Relaxed structures from a DFT study of Ti on Pt's site in free-standing monolayer 1T-PtSe2

They can include metastable forms and reference structures, such as a clean host or a free molecule. Learned potentials proposed many of the starting structures, and made any amorphous part.

A slab (Pt24Se50Ti, charge +1, net moment 1 μB), relaxed in HSE06:
75
Lattice="18.4601 0 0 -9.23 15.9869 0 0 0 19" pbc="T T F"
Se 9.179 13.678 7.945
Se 16.594 1.008 8.115
Se 5.483 1.045 8.223
Se 9.222 1.038 8.194
Se 12.97 1.016 8.206
Se 7.372 4.243 8.179
Se 11.084 4.233 8.174
Se 14.783 4.242 8.17
Se 0.016 4.262 8.17
Se 3.681 4.269 8.202
Se 9.229 7.445 8.158
Se -1.842 7.455 8.195
Se 1.841 7.469 8.198
Se 5.531 7.465 8.185
Se 12.933 7.457 8.185
Se -3.701 10.66 8.203
Se -0.012 10.654 8.218
Se 3.675 10.659 8.214
Se 7.369 10.677 8.182
Se 11.071 10.661 8.166
Se -1.869 13.84 8.218
Se 1.841 13.828 8.22
Se 5.515 13.83 8.205
Se -5.567 13.871 8.209
Se 1.732 1.005 8.327
Pt 16.634 3.149 9.444
Pt 1.846 3.202 9.499
Pt 5.527 3.194 9.498
Pt 9.228 3.18 9.48
Pt 12.935 3.172 9.474
Pt 0.001 6.386 9.492
Pt 3.695 6.402 9.495
Pt 7.384 6.383 9.471
Pt 11.078 6.376 9.466
Pt 14.772 6.372 9.481
Pt -1.861 9.583 9.506
Pt 1.835 9.588 9.517
Pt 5.538 9.593 9.495
Pt 9.222 9.577 9.46
Pt 12.905 9.591 9.488
Pt -3.721 12.789 9.513
Pt -0.018 12.783 9.52
Pt 3.682 12.776 9.53
Pt 7.379 12.783 9.499
Pt 11.032 12.785 9.469
Ti 8.97 15.537 9.503
Pt 5.558 15.947 9.525
Pt -5.593 15.98 9.55
Pt -1.87 15.979 9.506
Pt 1.853 15.973 9.499
Se 0 2.009 10.672
Se 3.681 2.144 10.825
Se 7.376 2.132 10.792
Se 11.082 2.126 10.783
Se 14.794 2.116 10.782
Se -1.84 5.275 10.768
Se 1.854 5.327 10.792
Se 5.546 5.33 10.791
Se 9.231 5.317 10.769
Se 12.919 5.303 10.769
Se -3.713 8.507 10.793
Se -0.013 8.509 10.81
Se 3.697 8.524 10.805
Se 7.392 8.512 10.775
Se 11.055 8.508 10.767
Se -5.604 11.738 10.784
Se -1.876 11.717 10.813
Se 1.831 11.716 10.831
Se 5.559 11.72 10.811
Se 9.22 11.689 10.789
Se -3.718 14.923 10.819
Se -0.01 14.93 10.801
Se 3.696 14.919 10.824
Se -7.422 14.87 10.883
Se 7.25 14.787 11.055

A slab (Pt24Se50Ti), relaxed in HSE06:
75
Lattice="18.4601 0 0 -9.23 15.9869 0 0 0 19" pbc="T T F"
Se 9.236 13.763 7.991
Se 1.866 1.078 8.122
Se 16.639 1.031 8.203
Se 5.492 1.054 8.215
Se 9.22 1.065 8.203
Se 12.941 1.059 8.213
Se -0.004 4.252 8.198
Se 3.688 4.273 8.189
Se 7.379 4.266 8.194
Se 11.08 4.264 8.2
Se 14.778 4.257 8.204
Se -1.847 7.464 8.204
Se 1.843 7.465 8.202
Se 5.532 7.478 8.201
Se 9.23 7.471 8.187
Se 12.923 7.477 8.201
Se -3.696 10.674 8.211
Se -0.004 10.664 8.212
Se 3.69 10.67 8.205
Se 7.381 10.685 8.184
Se 11.072 10.705 8.196
Se -5.542 13.869 8.21
Se -1.86 13.854 8.217
Se 1.845 13.855 8.214
Se 5.534 13.871 8.202
Pt 3.663 0.002 9.527
Pt 7.364 0.006 9.507
Pt 11.077 0.005 9.506
Pt -1.828 3.165 9.502
Pt 1.839 3.182 9.484
Pt 5.528 3.201 9.496
Pt 9.227 3.202 9.499
Pt 12.929 3.196 9.505
Pt -3.69 6.392 9.502
Pt -0.002 6.388 9.499
Pt 3.687 6.397 9.501
Pt 7.382 6.403 9.492
Pt 11.076 6.401 9.496
Pt -5.55 9.614 9.502
Pt -1.851 9.596 9.509
Pt 1.844 9.597 9.507
Pt 5.544 9.614 9.5
Pt 9.228 9.608 9.483
Pt -7.405 12.826 9.501
Pt -3.704 12.799 9.522
Pt -0.005 12.796 9.514
Pt 3.695 12.8 9.512
Pt 7.398 12.818 9.48
Ti 9.366 15.736 9.502
Pt 5.553 15.985 9.524
Se 0.016 2.091 10.8
Se 3.68 2.142 10.804
Se 7.376 2.14 10.802
Se 11.074 2.137 10.803
Se 14.779 2.13 10.807
Se -1.845 5.316 10.798
Se 1.843 5.311 10.793
Se 5.539 5.331 10.793
Se 9.228 5.336 10.794
Se 12.92 5.331 10.799
Se -3.706 8.534 10.802
Se -0.003 8.523 10.805
Se 3.699 8.537 10.804
Se 7.393 8.539 10.789
Se 11.064 8.538 10.793
Se -1.855 11.728 10.818
Se 1.847 11.73 10.813
Se 9.221 11.735 10.794
Se -5.578 11.751 10.806
Se 5.573 11.759 10.792
Se -3.712 14.936 10.823
Se -0.01 14.935 10.806
Se 3.686 14.929 10.819
Se 7.361 14.91 10.89
Se -7.307 14.87 11.009

A slab (Pt24Se50Ti), relaxed in HSE06:
75
Lattice="18.4601 0 0 -9.23 15.9869 0 0 0 19" pbc="T T F"
Se 9.216 13.748 7.99
Se 16.589 1.065 8.121
Se 1.812 1.018 8.202
Se 5.512 1.045 8.209
Se 12.962 1.041 8.211
Se 9.234 1.052 8.198
Se -0.005 4.24 8.199
Se 3.673 4.243 8.203
Se 7.372 4.251 8.196
Se 11.075 4.253 8.191
Se 14.765 4.259 8.189
Se 1.838 7.45 8.206
Se -1.851 7.452 8.204
Se 5.529 7.463 8.2
Se 9.222 7.457 8.185
Se 12.921 7.465 8.201
Se -0.004 10.649 8.212
Se -3.697 10.655 8.205
Se 3.687 10.66 8.211
Se 7.38 10.691 8.196
Se 11.071 10.672 8.184
Se -1.853 13.84 8.211
Se 1.852 13.839 8.215
Se -5.543 13.857 8.201
Se 5.535 13.855 8.209
Pt 1.82 3.152 9.501
Pt 5.523 3.182 9.501
Pt 9.225 3.188 9.495
Pt 12.924 3.187 9.493
Pt 16.613 3.169 9.484
Pt -0.006 6.374 9.502
Pt 3.682 6.378 9.502
Pt 7.376 6.387 9.493
Pt 11.071 6.389 9.49
Pt 14.765 6.383 9.502
Pt -1.852 9.583 9.508
Pt 1.843 9.582 9.51
Pt 5.542 9.6 9.501
Pt 9.224 9.594 9.482
Pt 12.908 9.6 9.5
Pt -3.703 12.786 9.511
Pt -0.002 12.782 9.513
Pt 3.696 12.786 9.52
Pt 7.397 12.811 9.501
Pt 11.054 12.804 9.479
Ti 9.086 15.723 9.503
Pt -5.561 15.972 9.521
Pt -1.855 15.979 9.501
Pt 1.859 15.979 9.503
Pt 5.56 15.975 9.525
Se -0.024 2.077 10.8
Se 3.675 2.117 10.805
Se 7.379 2.123 10.799
Se 11.076 2.126 10.798
Se 14.771 2.128 10.803
Se -1.851 5.297 10.795
Se 1.838 5.302 10.799
Se 5.533 5.317 10.797
Se 9.224 5.321 10.791
Se 12.912 5.316 10.792
Se -3.707 8.523 10.805
Se -0.005 8.51 10.807
Se 3.699 8.52 10.802
Se 7.388 8.523 10.792
Se 11.059 8.524 10.788
Se -5.581 11.746 10.792
Se -1.855 11.717 10.813
Se 1.847 11.715 10.818
Se 5.569 11.737 10.806
Se 9.231 11.721 10.794
Se -3.694 14.917 10.815
Se 0.003 14.922 10.802
Se 3.705 14.923 10.819
Se -7.368 14.897 10.889
Se 7.299 14.856 11.01

A slab (Pt24Se50Ti, charge -1, net moment 1 μB), relaxed in HSE06:
75
Lattice="18.4601 0 0 -9.23 15.9869 0 0 0 19" pbc="T T F"
Se 1.926 1.132 8.117
Se 16.553 1.098 8.094
Se 9.209 13.748 8.114
Se 5.533 1.059 8.199
Se 9.236 1.06 8.196
Se 12.937 1.054 8.192
Se 0.014 4.262 8.203
Se 3.711 4.271 8.187
Se 7.398 4.255 8.193
Se 11.087 4.254 8.196
Se 14.783 4.252 8.192
Se 9.242 7.448 8.192
Se -1.841 7.455 8.197
Se 1.852 7.457 8.201
Se 5.551 7.45 8.187
Se 12.928 7.455 8.195
Se 7.384 10.633 8.185
Se -3.695 10.659 8.199
Se 0.001 10.655 8.196
Se 3.696 10.65 8.201
Se 11.077 10.663 8.197
Se 1.85 13.85 8.198
Se 5.542 13.84 8.202
Se -5.549 13.86 8.212
Se -1.851 13.854 8.2
Pt 3.684 0.003 9.507
Pt -1.826 3.184 9.492
Pt 1.862 3.21 9.499
Pt 5.544 3.194 9.494
Pt 9.241 3.189 9.499
Pt 12.939 3.185 9.494
Pt -3.681 6.383 9.497
Pt 0.007 6.39 9.503
Pt 3.7 6.394 9.498
Pt 7.393 6.387 9.495
Pt 11.086 6.386 9.499
Pt -5.539 9.593 9.499
Pt -1.846 9.59 9.497
Pt 1.847 9.589 9.501
Pt 5.54 9.581 9.497
Pt 9.234 9.585 9.492
Pt -3.699 12.791 9.504
Pt 0 12.787 9.498
Pt 3.696 12.782 9.503
Pt 7.378 12.764 9.497
Pt 11.067 12.792 9.506
Ti -9.224 15.978 9.505
Pt -1.849 15.983 9.5
Pt 1.859 15.979 9.498
Pt 5.557 15.973 9.492
Se 3.698 2.136 10.795
Se 7.39 2.126 10.8
Se 11.091 2.122 10.798
Se 14.79 2.116 10.786
Se -1.836 5.314 10.799
Se 1.857 5.343 10.811
Se 5.545 5.326 10.795
Se 9.24 5.321 10.801
Se 12.936 5.317 10.798
Se -3.687 8.521 10.801
Se -0.001 8.527 10.803
Se 3.69 8.525 10.808
Se 7.389 8.519 10.794
Se 11.082 8.521 10.799
Se -5.543 11.723 10.806
Se -1.846 11.721 10.801
Se 1.843 11.72 10.803
Se 5.53 11.703 10.81
Se 9.227 11.712 10.793
Se -3.695 14.921 10.807
Se 0.005 14.916 10.801
Se 3.707 14.916 10.799
Se 0.031 2.23 10.885
Se 7.311 14.839 10.885
Se -7.311 14.876 10.906

A slab (Pt24Se50Ti, charge -2), relaxed in HSE06:
75
Lattice="18.4601 0 0 -9.23 15.9869 0 0 0 19" pbc="T T F"
Se 1.905 1.084 8.006
Se 9.238 13.79 8.014
Se 16.661 1.04 8.152
Se 5.481 1.066 8.187
Se 9.219 1.069 8.168
Se 12.931 1.063 8.166
Se -0.007 4.274 8.163
Se 3.687 4.28 8.186
Se 7.381 4.266 8.179
Se 11.079 4.262 8.172
Se 14.777 4.257 8.168
Se -1.851 7.463 8.169
Se 1.847 7.464 8.189
Se 5.541 7.458 8.183
Se 9.226 7.461 8.179
Se 12.915 7.467 8.168
Se -3.716 10.671 8.152
Se -0.017 10.667 8.186
Se 3.689 10.655 8.187
Se 7.369 10.65 8.179
Se 11.049 10.706 8.186
Se -5.607 13.896 8.161
Se -1.868 13.867 8.155
Se 1.84 13.858 8.167
Se 5.526 13.857 8.156
Ti -8.927 15.82 9.381
Pt 3.642 0.011 9.486
Pt 7.359 0.005 9.464
Pt 11.079 0 9.466
Pt -1.819 3.168 9.458
Pt 1.853 3.215 9.467
Pt 5.525 3.204 9.48
Pt 9.232 3.195 9.476
Pt 12.935 3.19 9.47
Pt -3.691 6.392 9.468
Pt -0.001 6.389 9.474
Pt 3.686 6.402 9.493
Pt 7.382 6.396 9.487
Pt 11.079 6.394 9.477
Pt -1.868 9.608 9.472
Pt 1.834 9.6 9.483
Pt 5.53 9.594 9.49
Pt 9.218 9.599 9.477
Pt 12.905 9.61 9.464
Pt -3.693 12.788 9.467
Pt -0.023 12.801 9.471
Pt 3.697 12.793 9.471
Pt 7.369 12.774 9.461
Pt 11.045 12.826 9.486
Pt 5.578 15.978 9.455
Se 0.032 2.129 10.769
Se 3.691 2.131 10.785
Se 7.382 2.129 10.777
Se 11.082 2.127 10.773
Se 14.795 2.115 10.756
Se -1.845 5.316 10.762
Se 5.537 5.329 10.788
Se 9.237 5.324 10.782
Se 12.929 5.324 10.774
Se 1.835 5.415 10.83
Se -3.711 8.537 10.764
Se -0.005 8.525 10.783
Se 3.667 8.541 10.8
Se 7.383 8.528 10.787
Se 11.076 8.529 10.777
Se -5.56 11.746 10.757
Se -1.837 11.722 10.803
Se 1.844 11.731 10.781
Se 5.47 11.696 10.82
Se 9.226 11.725 10.779
Se -3.724 14.929 10.758
Se -0.018 14.933 10.763
Se 3.704 14.926 10.759
Se 7.403 14.894 10.763
Se -7.289 14.866 10.994

A slab (Pt24Se50Ti, charge +2), relaxed in r2SCAN+rVV10:
75
Lattice="18.4222 0 0 -9.2111 15.9541 0 0 0 19" pbc="T T F"
Se 9.154 13.602 7.922
Se 16.563 0.953 8.045
Se 14.777 4.216 8.129
Se 0.056 4.275 8.093
Se 9.228 7.422 8.137
Se 9.177 1.032 8.184
Se 12.941 1.001 8.169
Se 5.421 1.057 8.247
Se 7.355 4.23 8.169
Se 11.066 4.213 8.157
Se 3.701 4.303 8.181
Se -1.828 7.443 8.161
Se 12.921 7.44 8.171
Se 1.854 7.479 8.168
Se 5.539 7.46 8.162
Se -0.019 10.642 8.2
Se 3.662 10.642 8.201
Se 7.358 10.642 8.161
Se 11.058 10.641 8.159
Se -3.7 10.656 8.197
Se -1.892 13.826 8.214
Se 1.822 13.801 8.201
Se 5.493 13.78 8.171
Se -5.589 13.88 8.232
Se 1.667 1.022 8.397
Pt -1.769 3.109 9.372
Pt 7.318 0.001 9.532
Pt 5.508 3.21 9.529
Pt 9.208 3.169 9.494
Pt 12.93 3.155 9.459
Pt 1.878 3.256 9.499
Pt -3.66 6.339 9.467
Pt 0.024 6.377 9.47
Pt 3.708 6.425 9.5
Pt 7.382 6.371 9.474
Pt 11.069 6.354 9.473
Pt 9.212 9.549 9.463
Pt -1.861 9.56 9.505
Pt 1.825 9.58 9.526
Pt 5.529 9.579 9.5
Pt 12.885 9.569 9.504
Pt 7.357 12.743 9.5
Pt -3.734 12.776 9.539
Pt -0.033 12.764 9.527
Pt 3.664 12.753 9.536
Pt 10.989 12.757 9.498
Ti 8.907 15.434 9.498
Pt 1.844 15.944 9.495
Pt 5.555 15.897 9.499
Pt 3.573 0.023 9.625
Se 0.049 1.954 10.598
Se 7.357 2.139 10.838
Se 11.077 2.125 10.801
Se 14.814 2.101 10.766
Se -1.796 5.226 10.752
Se 5.548 5.346 10.831
Se 9.224 5.304 10.8
Se 12.918 5.275 10.785
Se 1.874 5.358 10.818
Se -3.696 8.464 10.815
Se -0.015 8.487 10.831
Se 3.69 8.528 10.838
Se 7.384 8.493 10.799
Se 11.04 8.479 10.799
Se 9.187 11.647 10.828
Se -5.604 11.707 10.83
Se -1.886 11.691 10.842
Se 5.536 11.694 10.839
Se -0.018 14.912 10.828
Se 3.687 14.899 10.839
Se 3.67 2.186 10.905
Se 1.813 11.705 10.863
Se -3.74 14.906 10.869
Se -7.459 14.817 10.952
Se 7.203 14.729 11.078

A slab (Pt24Se50Ti, charge +2), relaxed in rev-vdW-DF2:
75
Lattice="18.5935 0 0 -9.2967 16.1024 0 0 0 19" pbc="T T F"
Se 9.237 13.731 7.905
Se 16.736 0.962 8.053
Se 0.066 4.326 8.094
Se 14.927 4.268 8.129
Se 9.322 7.505 8.132
Se 13.078 1.021 8.172
Se 5.482 1.079 8.248
Se 9.275 1.053 8.186
Se 7.434 4.283 8.166
Se 11.181 4.264 8.156
Se 3.742 4.352 8.182
Se -1.835 7.526 8.163
Se 5.596 7.54 8.161
Se 13.051 7.527 8.17
Se 1.878 7.561 8.169
Se -3.726 10.772 8.198
Se -0.011 10.755 8.202
Se 3.704 10.754 8.202
Se 7.433 10.755 8.157
Se 11.166 10.759 8.154
Se 1.85 13.942 8.204
Se 5.552 13.921 8.17
Se -5.635 14.025 8.233
Se -1.901 13.968 8.218
Se 1.674 1.025 8.422
Pt -1.776 3.15 9.371
Pt 7.396 0.015 9.536
Pt 11.171 0.003 9.498
Pt 9.305 3.212 9.495
Pt 13.062 3.196 9.46
Pt 1.902 3.294 9.501
Pt 5.57 3.252 9.529
Pt -3.685 6.413 9.466
Pt 0.032 6.45 9.473
Pt 7.459 6.443 9.472
Pt 11.182 6.428 9.47
Pt 3.749 6.494 9.501
Pt -5.583 9.676 9.503
Pt -1.871 9.664 9.507
Pt 1.85 9.682 9.529
Pt 5.589 9.68 9.5
Pt 9.304 9.653 9.46
Pt -3.763 12.91 9.542
Pt -0.024 12.897 9.531
Pt 3.707 12.884 9.54
Pt 7.434 12.876 9.5
Pt 11.092 12.896 9.495
Ti 8.982 15.557 9.501
Pt 5.622 16.054 9.506
Pt 3.616 0.036 9.631
Se 0.051 1.962 10.581
Se 14.964 2.133 10.769
Se 7.436 2.174 10.839
Se 11.192 2.159 10.804
Se -1.807 5.288 10.754
Se 13.047 5.338 10.783
Se 1.899 5.417 10.82
Se 5.609 5.407 10.832
Se 9.319 5.368 10.799
Se -3.725 8.56 10.816
Se -0.008 8.58 10.836
Se 3.733 8.617 10.839
Se 7.462 8.585 10.797
Se 11.148 8.573 10.796
Se -5.655 11.837 10.829
Se -1.897 11.815 10.845
Se 5.598 11.815 10.843
Se 9.28 11.768 10.83
Se 3.733 15.048 10.848
Se -0.007 15.066 10.831
Se 3.714 2.22 10.909
Se 1.839 11.826 10.868
Se -7.536 14.975 10.95
Se -3.767 15.06 10.874
Se 7.272 14.864 11.095

A slab (Pt24Se50Ti, charge +1, net moment 1 μB), relaxed in rev-vdW-DF2:
75
Lattice="18.5935 0 0 -9.2967 16.1024 0 0 0 19" pbc="T T F"
Se 9.257 13.792 7.921
Se 16.737 1.023 8.076
Se 0.026 4.291 8.136
Se 13.077 1.036 8.184
Se 5.517 1.066 8.212
Se 9.292 1.059 8.18
Se 3.714 4.307 8.183
Se 7.43 4.282 8.174
Se 11.172 4.275 8.168
Se 14.902 4.279 8.153
Se -1.851 7.515 8.172
Se 1.864 7.529 8.174
Se 5.581 7.528 8.172
Se 9.305 7.511 8.153
Se 13.032 7.524 8.179
Se -0.007 10.741 8.191
Se 3.711 10.747 8.192
Se -3.728 10.752 8.187
Se 7.435 10.768 8.168
Se 11.157 10.759 8.16
Se 1.862 13.942 8.194
Se 5.57 13.943 8.174
Se -5.615 13.994 8.196
Se -1.884 13.955 8.197
Se 1.75 1.024 8.265
Pt -1.813 3.165 9.436
Pt 7.412 0.004 9.513
Pt 11.176 -0.002 9.498
Pt 1.857 3.217 9.499
Pt 5.563 3.226 9.515
Pt 9.3 3.212 9.497
Pt 13.044 3.203 9.482
Pt -3.703 6.422 9.488
Pt 0.012 6.431 9.486
Pt 7.444 6.439 9.487
Pt 11.167 6.433 9.485
Pt 3.727 6.456 9.501
Pt -1.868 9.661 9.504
Pt 1.854 9.666 9.514
Pt 5.587 9.677 9.5
Pt 9.297 9.662 9.475
Pt 13.004 9.678 9.503
Pt -3.749 12.898 9.519
Pt -0.012 12.888 9.516
Pt 3.72 12.883 9.526
Pt 7.448 12.9 9.5
Pt 11.106 12.908 9.485
Ti 9.052 15.67 9.501
Pt 5.627 16.073 9.516
Pt 3.645 0.012 9.565
Se 0.011 2.027 10.734
Se 11.175 2.148 10.814
Se 14.926 2.136 10.806
Se 7.433 2.155 10.829
Se -1.835 5.312 10.789
Se 13.027 5.346 10.804
Se 1.872 5.37 10.817
Se 5.588 5.379 10.827
Se 9.305 5.364 10.81
Se -3.729 8.577 10.821
Se -0.006 8.576 10.827
Se 3.729 8.598 10.829
Se 7.451 8.587 10.809
Se 11.143 8.583 10.807
Se -5.641 11.843 10.818
Se -1.884 11.813 10.833
Se 1.852 11.815 10.847
Se 5.608 11.823 10.833
Se 9.289 11.794 10.827
Se -3.746 15.046 10.848
Se -0.001 15.049 10.822
Se 3.74 15.042 10.84
Se 3.701 2.169 10.864
Se -7.482 15.004 10.927
Se 7.317 14.914 11.079

A slab (Pt24Se50Ti), relaxed in rev-vdW-DF2:
75
Lattice="18.5935 0 0 -9.2967 16.1024 0 0 0 19" pbc="T T F"
Se 9.321 13.838 7.934
Se 1.862 1.075 8.106
Se 16.793 1.006 8.2
Se 5.519 1.057 8.196
Se 9.285 1.071 8.177
Se 13.041 1.062 8.189
Se 0.001 4.273 8.174
Se 3.719 4.303 8.167
Se 7.432 4.293 8.175
Se 11.165 4.29 8.181
Se 14.897 4.276 8.186
Se -1.854 7.51 8.182
Se 1.863 7.515 8.181
Se 5.577 7.532 8.183
Se 9.302 7.523 8.168
Se 13.023 7.524 8.182
Se -3.718 10.746 8.187
Se 0.001 10.736 8.186
Se 3.725 10.744 8.18
Se 7.443 10.765 8.162
Se 11.159 10.781 8.176
Se -1.873 13.95 8.191
Se -5.582 13.968 8.185
Se 1.863 13.951 8.186
Se 5.586 13.975 8.174
Pt 7.412 0.002 9.503
Pt 11.16 0.002 9.5
Pt -1.825 3.165 9.502
Pt 1.855 3.195 9.48
Pt 5.568 3.218 9.498
Pt 9.296 3.22 9.5
Pt 13.03 3.212 9.507
Pt -3.709 6.429 9.503
Pt 0.004 6.426 9.498
Pt 3.719 6.441 9.505
Pt 7.439 6.447 9.496
Pt 11.162 6.443 9.499
Pt -5.585 9.679 9.503
Pt -1.859 9.659 9.507
Pt 1.864 9.664 9.505
Pt 5.593 9.687 9.502
Pt 9.301 9.677 9.485
Pt -7.459 12.924 9.502
Pt -3.73 12.888 9.52
Pt -0.002 12.885 9.509
Pt 3.73 12.892 9.507
Pt 7.47 12.922 9.474
Ti 9.485 15.767 9.501
Pt -5.623 16.096 9.531
Pt 5.604 16.096 9.525
Se 0.032 2.062 10.803
Se 7.43 2.149 10.825
Se 11.158 2.146 10.825
Se 14.896 2.138 10.831
Se 3.702 2.152 10.831
Se -1.85 5.341 10.819
Se 1.861 5.342 10.816
Se 5.583 5.364 10.819
Se 9.299 5.369 10.819
Se 13.02 5.363 10.824
Se -3.726 8.589 10.825
Se 0.003 8.58 10.825
Se 3.732 8.599 10.828
Se 7.454 8.6 10.814
Se 11.15 8.596 10.818
Se -5.615 11.833 10.829
Se -1.865 11.81 10.837
Se 1.867 11.815 10.83
Se 9.293 11.821 10.82
Se 5.627 11.854 10.809
Se -3.742 15.041 10.843
Se -0.011 15.041 10.822
Se 3.714 15.036 10.838
Se 7.435 15.029 10.903
Se -7.346 14.953 11.066

A slab (Pt24Se50Ti, charge -1, net moment 1 μB), relaxed in r2SCAN+rVV10:
75
Lattice="18.4222 0 0 -9.2111 15.9541 0 0 0 19" pbc="T T F"
Se 1.894 1.119 8.091
Se 16.541 1.089 8.073
Se 9.189 13.75 8.092
Se 5.508 1.06 8.173
Se 9.211 1.061 8.168
Se 12.911 1.055 8.164
Se 14.75 4.248 8.162
Se 0.003 4.263 8.163
Se 3.696 4.266 8.158
Se 7.373 4.252 8.163
Se 11.06 4.251 8.164
Se -1.842 7.447 8.167
Se 1.843 7.449 8.171
Se 5.534 7.442 8.16
Se 9.216 7.443 8.164
Se 12.897 7.448 8.168
Se -3.694 10.645 8.172
Se -0.006 10.64 8.17
Se 3.683 10.635 8.173
Se 7.365 10.62 8.161
Se 11.047 10.653 8.175
Se -5.547 13.837 8.187
Se -1.855 13.831 8.172
Se 1.843 13.827 8.168
Se 5.524 13.821 8.167
Pt 3.662 0.008 9.503
Pt 7.358 0.003 9.493
Pt -1.824 3.178 9.481
Pt 1.848 3.203 9.488
Pt 5.524 3.192 9.487
Pt 9.216 3.187 9.49
Pt 12.907 3.185 9.484
Pt -3.678 6.375 9.489
Pt 0.001 6.382 9.492
Pt 3.686 6.386 9.49
Pt 7.373 6.379 9.488
Pt 11.059 6.379 9.49
Pt -1.848 9.576 9.493
Pt 1.838 9.575 9.494
Pt 5.524 9.569 9.492
Pt 9.209 9.573 9.49
Pt 12.888 9.581 9.494
Pt -3.696 12.77 9.501
Pt -0.005 12.767 9.493
Pt 3.686 12.763 9.495
Pt 7.363 12.751 9.492
Pt 11.034 12.778 9.504
Ti -9.198 15.942 9.492
Pt 5.55 15.946 9.484
Pt 1.853 15.952 9.49
Se 3.687 2.135 10.816
Se 7.368 2.128 10.814
Se 11.065 2.124 10.811
Se 14.758 2.117 10.799
Se -1.837 5.304 10.809
Se 1.845 5.334 10.821
Se 5.528 5.32 10.809
Se 9.216 5.315 10.813
Se 12.905 5.311 10.811
Se -3.687 8.508 10.815
Se -0.005 8.511 10.818
Se 3.677 8.513 10.822
Se 7.367 8.506 10.811
Se 11.053 8.508 10.816
Se -5.54 11.707 10.822
Se -1.848 11.703 10.82
Se 1.838 11.703 10.819
Se 5.514 11.688 10.824
Se 9.207 11.692 10.82
Se -3.698 14.9 10.821
Se 0 14.894 10.814
Se 3.701 14.894 10.81
Se 0.023 2.197 10.882
Se 7.32 14.833 10.889
Se -7.317 14.86 10.927

A slab (Pt24Se50Ti, charge -1, net moment 1 μB), relaxed in rev-vdW-DF2:
75
Lattice="18.5935 0 0 -9.2967 16.1024 0 0 0 19" pbc="T T F"
Se 1.924 1.117 7.967
Se 9.292 13.877 7.969
Se 16.819 1.026 8.138
Se 5.521 1.06 8.138
Se 9.288 1.07 8.123
Se 13.04 1.064 8.128
Se -0.007 4.291 8.103
Se 3.723 4.307 8.108
Se 7.439 4.289 8.122
Se 11.168 4.287 8.128
Se 14.895 4.278 8.128
Se -1.861 7.516 8.119
Se 1.86 7.516 8.118
Se 5.581 7.513 8.12
Se 9.302 7.516 8.122
Se 13.014 7.524 8.123
Se -0.01 10.741 8.125
Se 3.718 10.734 8.119
Se 7.429 10.724 8.108
Se -3.733 10.752 8.121
Se 11.139 10.79 8.138
Se -5.615 13.977 8.13
Se -1.881 13.96 8.121
Se 1.858 13.956 8.12
Se 5.578 13.963 8.104
Pt 7.413 0.003 9.445
Pt 11.165 -0.001 9.443
Pt -1.823 3.18 9.441
Pt 1.866 3.221 9.417
Pt 5.568 3.221 9.441
Pt 9.303 3.215 9.449
Pt -3.713 6.434 9.443
Pt 0.001 6.431 9.436
Pt 3.717 6.442 9.445
Pt 7.44 6.44 9.445
Pt 11.164 6.438 9.45
Pt -1.871 9.668 9.444
Pt 1.854 9.665 9.442
Pt 5.576 9.662 9.446
Pt 9.292 9.67 9.442
Pt 13.001 9.681 9.446
Pt -0.012 12.889 9.444
Pt 3.728 12.886 9.436
Pt 7.44 12.876 9.418
Ti -8.955 15.906 9.417
Pt 5.632 16.091 9.441
Pt 3.664 0.004 9.467
Pt 13.036 3.209 9.452
Pt -3.731 12.889 9.457
Pt 11.126 12.927 9.467
Se 0.042 2.119 10.762
Se 7.433 2.147 10.77
Se 11.166 2.14 10.773
Se 14.913 2.125 10.763
Se 3.711 2.154 10.774
Se -1.852 5.353 10.76
Se 1.854 5.374 10.768
Se 5.579 5.363 10.765
Se 9.304 5.363 10.77
Se 13.027 5.362 10.773
Se -3.732 8.594 10.763
Se -0.003 8.583 10.764
Se 3.708 8.594 10.774
Se 7.442 8.588 10.765
Se 11.154 8.592 10.771
Se -5.608 11.829 10.775
Se -1.864 11.811 10.784
Se 1.862 11.814 10.765
Se 5.57 11.81 10.769
Se 9.287 11.812 10.774
Se -3.752 15.044 10.775
Se -0.012 15.038 10.763
Se 3.736 15.03 10.76
Se 7.484 15.006 10.763
Se -7.322 14.962 11.033

A slab (Pt24Se50Ti, charge -2), relaxed in rev-vdW-DF2:
75
Lattice="18.5935 0 0 -9.2967 16.1024 0 0 0 19" pbc="T T F"
Se 1.906 1.106 7.944
Se 9.292 13.902 7.948
Se 16.819 1.026 8.144
Se 9.286 1.071 8.123
Se 13.042 1.062 8.134
Se -0.013 4.297 8.109
Se 3.722 4.301 8.119
Se 7.433 4.292 8.14
Se 11.164 4.289 8.127
Se 14.898 4.277 8.134
Se -1.858 7.51 8.128
Se 1.857 7.521 8.131
Se 5.585 7.51 8.134
Se 9.296 7.518 8.139
Se 13.011 7.525 8.122
Se -0.011 10.741 8.142
Se 3.712 10.734 8.129
Se 7.432 10.728 8.116
Se -3.741 10.752 8.107
Se -5.637 13.991 8.139
Se -1.883 13.967 8.108
Se 1.864 13.957 8.127
Se 5.569 13.966 8.106
Se 5.51 1.066 8.157
Se 11.129 10.798 8.156
Pt 7.414 0 9.447
Pt 11.164 -0.001 9.449
Pt -1.821 3.18 9.448
Pt 1.873 3.209 9.424
Pt -3.714 6.435 9.449
Pt 0 6.432 9.445
Pt -5.59 9.682 9.445
Pt -3.717 12.881 9.447
Pt 3.728 12.886 9.443
Pt 7.453 12.876 9.422
Ti -8.932 15.898 9.409
Pt 5.634 16.09 9.447
Pt 3.639 0.015 9.474
Pt 5.563 3.225 9.46
Pt 9.307 3.213 9.456
Pt 13.036 3.209 9.457
Pt 3.72 6.438 9.456
Pt 7.437 6.441 9.464
Pt 11.168 6.436 9.455
Pt -1.874 9.67 9.452
Pt 1.851 9.667 9.457
Pt 5.581 9.662 9.455
Pt 9.285 9.672 9.458
Pt -0.014 12.891 9.452
Pt 11.105 12.944 9.473
Se 0.046 2.109 10.763
Se 7.443 2.139 10.779
Se 11.167 2.139 10.778
Se 14.918 2.122 10.771
Se 3.712 2.152 10.796
Se -1.848 5.351 10.771
Se 1.853 5.379 10.775
Se 5.579 5.366 10.79
Se 9.313 5.358 10.78
Se 13.027 5.362 10.778
Se -3.735 8.598 10.765
Se 0.01 8.57 10.785
Se 3.708 8.594 10.783
Se 7.439 8.588 10.788
Se 11.164 8.588 10.777
Se -5.59 11.831 10.764
Se -1.865 11.813 10.794
Se 1.88 11.81 10.784
Se 5.566 11.808 10.773
Se 9.289 11.813 10.791
Se -3.743 15.027 10.765
Se -0.016 15.038 10.766
Se 3.74 15.027 10.77
Se 7.495 15.008 10.759
Se -7.338 14.973 11.056
